Relaxed structures: Fd-3m ZrMo2(111) on P4/mmm CoPt(101)

1 cell of ZrMo2(111) on 2 of CoPt(101), with [10-1] along [1-1-1]; the film is strained by −0.4% and −1.6% in the plane and +0.6% along its normal. The learned potential PET-MAD placed the film on the substrate, for up to three pairs of terminations. DFT then relaxed up to 6 Å on each side of the interface, with the rest of the substrate held and the rest of the film rigid, and the same atoms of each slab alone.

The interface (12 Co, 12 Mo, 12 Pt and 6 Zr atoms), relaxed in r2SCAN+rVV10:
42
Lattice="2.6719 4.573 0 -2.6719 4.573 0 0 0 38.4" pbc="T T F"
Co 0 1.34 7.043
Pt -1.336 3.627 7.043
Pt 1.336 3.627 7.043
Co 0 5.913 7.043
Co 0 2.901 9.212
Pt -1.336 5.188 9.212
Pt 1.336 5.188 9.212
Co 0 7.474 9.212
Co 0 4.463 11.38
Pt -1.336 6.749 11.38
Pt 1.336 6.749 11.38
Co 0 9.036 11.38
Co -0.006 1.442 13.539
Pt -1.336 3.729 13.535
Pt 1.336 3.727 13.54
Co 0.004 6.013 13.539
Co 0.019 3.006 15.693
Pt -1.341 5.29 15.69
Pt 1.333 5.301 15.701
Co -0.023 7.578 15.691
Pt -1.34 2.334 17.87
Co 0.005 4.584 17.864
Co 2.658 4.583 17.877
Pt -1.339 6.834 17.906
Mo 0.002 3.145 20.075
Mo 1.32 5.313 20.056
Mo -0.015 7.725 20.074
Zr -1.347 5.391 21.607
Mo -1.347 2.339 22.263
Zr 1.325 3.861 22.783
Mo -0.006 1.572 24.427
Mo -1.348 3.868 24.43
Mo -0.018 6.145 24.426
Zr 1.323 3.869 26.086
Mo -1.347 5.388 26.65
Zr -1.345 2.341 27.186
Mo -0.003 0.059 28.835
Mo 1.331 2.345 28.828
Mo -0.006 4.633 28.834
Zr -1.338 2.351 30.452
Mo 1.333 3.884 30.942
Zr -1.341 5.409 31.413

The strained slab of Fd-3m ZrMo2(111) alone (12 Mo and 6 Zr atoms), relaxed in r2SCAN+rVV10:
18
Lattice="2.6719 4.573 0 -2.6719 4.573 0 0 0 25.6" pbc="T T F"
Mo 0.073 3.045 7.133
Mo 1.214 5.297 7.1
Mo -0.008 7.73 7.131
Zr -1.349 5.359 8.639
Mo -1.346 2.319 9.26
Zr 1.325 3.838 9.776
Mo -0.008 1.554 11.443
Mo -1.351 3.848 11.448
Mo -0.019 6.127 11.444
Zr 1.32 3.85 13.106
Mo -1.35 5.37 13.67
Zr -1.349 2.323 14.206
Mo 1.328 2.327 15.848
Mo -0.006 0.041 15.855
Mo -0.009 4.614 15.854
Zr -1.341 2.332 17.472
Mo 1.329 3.866 17.962
Zr -1.345 5.39 18.433

The interface (12 Co, 12 Mo, 12 Pt and 6 Zr atoms), relaxed in r2SCAN+rVV10:
42
Lattice="2.6719 4.573 0 -2.6719 4.573 0 0 0 38.4" pbc="T T F"
Co 0 1.34 7.201
Pt -1.336 3.627 7.201
Pt 1.336 3.627 7.201
Co 0 5.913 7.201
Co 0 2.901 9.369
Pt -1.336 5.188 9.369
Pt 1.336 5.188 9.369
Co 0 7.474 9.369
Co 0 4.463 11.538
Pt -1.336 6.749 11.538
Pt 1.336 6.749 11.538
Co 0 9.036 11.538
Co 0.036 1.431 13.67
Pt -1.326 3.701 13.704
Pt 1.348 3.739 13.708
Co -0.023 5.998 13.668
Pt -1.341 5.296 15.834
Pt 1.326 5.4 15.831
Co -0.019 3.03 15.883
Co -0.019 7.604 15.878
Co 0.116 4.571 17.943
Co 2.532 4.568 17.935
Pt 1.305 2.311 18.008
Pt -1.367 2.409 18.381
Zr -1.351 5.113 20.039
Mo 1.323 3.668 20.276
Zr 1.322 6.672 21.015
Mo -0.009 4.395 22.606
Mo -1.351 6.694 22.6
Mo -0.023 8.968 22.606
Zr 1.321 6.687 24.257
Mo -1.351 5.165 24.814
Zr 1.319 3.636 25.367
Mo -0.014 1.351 27.02
Mo -1.341 3.642 27.023
Mo -0.017 5.936 27.021
Zr 1.327 3.652 28.652
Mo 1.327 6.705 29.227
Zr -1.347 5.182 29.772
Mo 0.169 2.745 31.308
Mo 1.092 5.137 31.292
Mo 0.048 7.69 31.312

The strained slab of Fd-3m ZrMo2(111) alone (12 Mo and 6 Zr atoms), relaxed in r2SCAN+rVV10:
18
Lattice="2.6719 4.573 0 -2.6719 4.573 0 0 0 25.6" pbc="T T F"
Zr -1.355 5.183 7.104
Mo 1.312 3.652 7.616
Zr 1.311 6.697 8.151
Mo -0.029 4.406 9.744
Mo -1.359 6.685 9.746
Mo -0.02 8.979 9.742
Zr 1.313 6.688 11.387
Mo -1.36 5.168 11.924
Zr 1.311 3.641 12.491
Mo -0.022 1.355 14.144
Mo -1.349 3.646 14.147
Mo -0.025 5.941 14.146
Zr 1.319 3.656 15.776
Mo 1.319 6.709 16.351
Zr -1.355 5.186 16.896
Mo 0.161 2.749 18.432
Mo 1.084 5.141 18.416
Mo 0.04 7.694 18.436
